Relaxed structures: P63/mmc SrIn2P2(0001) on P21 HfZrO4(001) [ferroelectric hafnia (100)]

5 cells of SrIn2P2(0001) on 3 of HfZrO4(001), with [1-100] along [110]; the film is strained by +4.3% and +0.4% in the plane and −1.5% along its normal. The learned potential PET-MAD placed the film on the substrate, for up to three pairs of terminations. DFT then relaxed up to 6 Å on each side of the interface, with the rest of the substrate held and the rest of the film rigid, and the same atoms of each slab alone.

The interface (24 Hf, 30 In, 96 O, 30 P, 15 Sr and 24 Zr atoms), relaxed in r2SCAN+rVV10:
219
Lattice="5.0394 5.0603 0 -10.0787 5.0603 0 0 0 60.48" pbc="T T F"
O 0.007 1.216 7.161
O -5.032 6.276 7.161
O 0.007 6.276 7.161
O -7.593 3.902 7.351
O -2.554 3.902 7.351
O 2.485 3.902 7.351
Hf -3.832 2.496 8.09
Hf 1.207 2.496 8.09
Hf -3.832 7.556 8.09
Hf -6.269 5.092 8.273
Hf -1.23 5.092 8.273
Hf 3.809 5.092 8.273
O -2.33 1.572 8.957
O -7.369 6.633 8.957
O -2.33 6.633 8.957
O -4.938 3.769 9.198
O 0.101 3.769 9.198
O -4.938 8.83 9.198
O 0.096 1.246 9.744
O -4.943 6.306 9.744
O 0.096 6.306 9.744
O -7.303 4.206 10.086
O -2.263 4.206 10.086
O 2.776 4.206 10.086
Zr -1.208 2.51 10.701
Zr -6.247 7.57 10.701
Zr -1.208 7.57 10.701
Zr -8.889 5.065 10.992
Zr -3.85 5.065 10.992
Zr 1.189 5.065 10.992
O -2.867 1.769 11.582
O -7.906 6.83 11.582
O -2.867 6.83 11.582
O -5.218 3.786 12.016
O -0.178 3.786 12.016
O -5.218 8.846 12.016
O -0.197 1.26 12.32
O -5.236 6.321 12.32
O -0.196 6.321 12.32
O -7.907 4.335 12.798
O -2.868 4.335 12.798
O 2.172 4.335 12.798
Hf -3.877 2.516 13.32
Hf 1.163 2.516 13.32
Hf -3.877 7.576 13.32
Hf -6.209 5.046 13.656
Hf -1.169 5.046 13.656
Hf 3.87 5.046 13.656
O -2.178 1.805 14.178
O -7.218 6.865 14.178
O -2.179 6.865 14.178
O -4.838 3.782 14.703
O 0.201 3.782 14.703
O -4.838 8.843 14.703
O 0.192 1.254 14.873
O -4.847 6.314 14.873
O 0.192 6.314 14.873
O -7.185 4.362 15.416
O -2.145 4.362 15.416
O 2.894 4.362 15.416
Zr -1.181 2.51 15.946
Zr -6.22 7.57 15.946
Zr -1.181 7.57 15.946
Zr -8.904 5.04 16.276
Zr -3.864 5.04 16.276
Zr 1.175 5.04 16.276
O -2.9 1.832 16.807
O -7.939 6.892 16.807
O -2.9 6.892 16.807
O -5.237 3.784 17.35
O -0.197 3.784 17.35
O -5.237 8.844 17.35
O -0.206 1.252 17.52
O -5.246 6.313 17.52
O -0.206 6.313 17.52
O -7.906 4.335 18.045
O -2.866 4.335 18.045
O 2.173 4.335 18.045
Hf -3.876 2.516 18.567
Hf 1.164 2.516 18.567
Hf -3.876 7.576 18.567
Hf -6.208 5.046 18.902
Hf -1.168 5.046 18.902
Hf 3.871 5.046 18.902
O -2.177 1.805 19.424
O -7.217 6.865 19.424
O -2.177 6.865 19.424
O -4.837 3.782 19.95
O 0.202 3.782 19.95
O -4.837 8.843 19.95
O 0.193 1.254 20.12
O -4.846 6.314 20.12
O 0.193 6.314 20.12
O -7.183 4.362 20.663
O -2.144 4.362 20.663
O 2.895 4.362 20.663
Zr -1.18 2.51 21.193
Zr -6.219 7.57 21.193
Zr -1.18 7.57 21.193
Zr -8.902 5.04 21.523
Zr -3.863 5.04 21.523
Zr 1.176 5.04 21.523
O -2.899 1.832 22.054
O -7.938 6.892 22.054
O -2.899 6.892 22.054
O -5.224 3.792 22.545
O -0.198 3.799 22.555
O -5.231 8.847 22.563
O -0.196 1.254 22.824
O -5.23 6.306 22.822
O -0.202 6.331 22.874
O -7.88 4.256 23.275
O -2.834 4.293 23.279
O 2.201 4.296 23.251
Hf -3.846 2.542 23.832
Hf 1.164 2.546 23.829
Hf -3.875 7.579 23.846
Hf -6.239 5.029 24.138
Hf 3.86 5.03 24.156
Hf -1.183 5.054 24.187
O -2.26 1.683 24.715
O -7.31 6.753 24.669
O -2.412 6.613 24.885
O -4.908 3.77 25.099
O 0.169 3.814 25.122
O -4.885 8.838 25.137
O 0.165 1.215 25.527
O -4.997 6.331 25.503
O 0.098 6.332 25.649
O 2.734 4.196 25.837
O -2.204 4.114 25.871
O -7.275 4.168 25.89
Zr -1.174 2.475 26.47
Zr -6.367 7.624 26.451
Zr -3.652 5.247 26.556
Zr -1.005 7.799 26.742
Zr -8.826 4.97 26.81
Zr 1.176 5.062 26.819
O -7.786 6.651 27.391
O -2.312 1.25 27.474
O 0.057 3.58 27.739
O -4.794 4.078 27.657
O -2.527 6.517 27.658
O -5.217 8.813 27.741
In 0.787 6.9 29.316
In -7.086 4.648 29.36
In 0.009 2.932 29.804
In -2.921 6.024 29.792
In -5.954 8.923 29.782
P -2.431 3.541 30.438
P -5.387 6.493 30.474
P 1.769 4.601 30.593
P -9.387 5.643 30.646
P -1.31 7.612 30.905
Sr -1.688 1.225 32.619
Sr -4.674 4.247 32.624
Sr -0.632 5.243 32.637
Sr -7.683 7.249 32.613
Sr -3.681 8.305 32.644
P 0.035 2.905 34.499
P -7.02 4.929 34.499
P -2.989 5.941 34.499
P 1.043 6.953 34.499
P -6.012 8.978 34.499
In -2.308 3.592 35.596
In 1.724 4.604 35.596
In -9.363 5.616 35.596
In -5.331 6.628 35.596
In -1.3 7.64 35.596
In -2.306 3.587 38.374
In 1.725 4.599 38.374
In -9.362 5.611 38.374
In -5.33 6.623 38.374
In -1.299 7.635 38.374
P 0.035 2.901 39.47
P -7.02 4.925 39.47
P -2.988 5.937 39.47
P 1.043 6.949 39.47
P -6.012 8.973 39.47
Sr -1.649 1.21 41.387
Sr -4.673 4.246 41.387
Sr -0.641 5.258 41.387
Sr -7.697 7.283 41.387
Sr -3.665 8.294 41.387
P -2.327 3.563 43.306
P 1.704 4.575 43.306
P -9.382 5.587 43.306
P -5.351 6.599 43.306
P -1.319 7.611 43.306
In 0.014 2.877 44.403
In -7.041 4.901 44.403
In -3.009 5.913 44.403
In 1.022 6.925 44.403
In -6.033 8.949 44.403
In 0.015 2.879 47.182
In -7.04 4.903 47.182
In -3.008 5.915 47.182
In 1.023 6.927 47.182
In -6.032 8.951 47.182
P -2.326 3.566 48.281
P 1.705 4.578 48.281
P -9.382 5.59 48.281
P -5.35 6.602 48.281
P -1.319 7.614 48.281
Sr -1.641 1.218 50.221
Sr -4.665 4.254 50.221
Sr -0.633 5.266 50.221
Sr -7.688 7.29 50.221
Sr -3.657 8.302 50.221
P 0.048 2.917 52.121
P -7.007 4.942 52.121
P -2.976 5.954 52.121
P 1.056 6.966 52.121
P -5.999 8.99 52.121
In -2.291 3.609 53.297
In 1.74 4.621 53.297
In -9.346 5.633 53.297
In -5.315 6.645 53.297
In -1.283 7.657 53.297

The strained slab of P63/mmc SrIn2P2(0001) alone (30 In, 30 P and 15 Sr atoms), relaxed in r2SCAN+rVV10:
75
Lattice="5.0394 5.0603 0 -10.0787 5.0603 0 0 0 38.4" pbc="T T F"
In 0.987 6.848 7.014
In -6.167 8.878 6.978
In -3.018 5.86 7.542
In -7.077 4.906 8.036
In 0.029 2.909 8.09
P -2.351 3.517 8.625
P -9.471 5.542 8.564
P -5.327 6.563 8.645
P -1.401 7.619 8.645
P 1.718 4.584 8.696
Sr -1.714 1.151 10.578
Sr -4.646 4.19 10.583
Sr -0.655 5.307 10.572
Sr -7.686 7.304 10.616
Sr -3.746 8.259 10.607
P 0.017 2.895 12.517
P -7.038 4.919 12.517
P -3.006 5.931 12.517
P 1.025 6.943 12.517
P -6.03 8.967 12.517
In -2.325 3.582 13.614
In 1.706 4.594 13.614
In -9.38 5.606 13.614
In -5.349 6.618 13.614
In -1.317 7.63 13.614
In -2.324 3.576 16.392
In 1.708 4.588 16.392
In -9.379 5.601 16.392
In -5.348 6.613 16.392
In -1.316 7.625 16.392
P 0.018 2.89 17.488
P -7.037 4.914 17.488
P -3.006 5.926 17.488
P 1.026 6.938 17.488
P -6.03 8.963 17.488
Sr -1.667 1.2 19.405
Sr -4.69 4.236 19.405
Sr -0.659 5.248 19.405
Sr -7.714 7.272 19.405
Sr -3.683 8.284 19.405
P -2.345 3.552 21.324
P 1.687 4.564 21.324
P -9.4 5.576 21.324
P -5.368 6.588 21.324
P -1.337 7.6 21.324
In -0.003 2.866 22.421
In -7.059 4.89 22.421
In -3.027 5.902 22.421
In 1.004 6.915 22.421
In -6.051 8.939 22.421
In -0.002 2.869 25.2
In -7.057 4.893 25.2
In -3.026 5.905 25.2
In 1.005 6.917 25.2
In -6.05 8.941 25.2
P -2.344 3.556 26.299
P 1.688 4.568 26.299
P -9.399 5.58 26.299
P -5.368 6.592 26.299
P -1.336 7.604 26.299
Sr -1.659 1.207 28.239
Sr -4.682 4.244 28.239
Sr -0.651 5.255 28.239
Sr -7.706 7.28 28.239
Sr -3.674 8.292 28.239
P 0.03 2.907 30.139
P -7.025 4.931 30.139
P -2.993 5.943 30.139
P 1.038 6.955 30.139
P -6.017 8.979 30.139
In -2.309 3.598 31.315
In 1.723 4.61 31.315
In -9.364 5.622 31.315
In -5.332 6.634 31.315
In -1.301 7.646 31.315
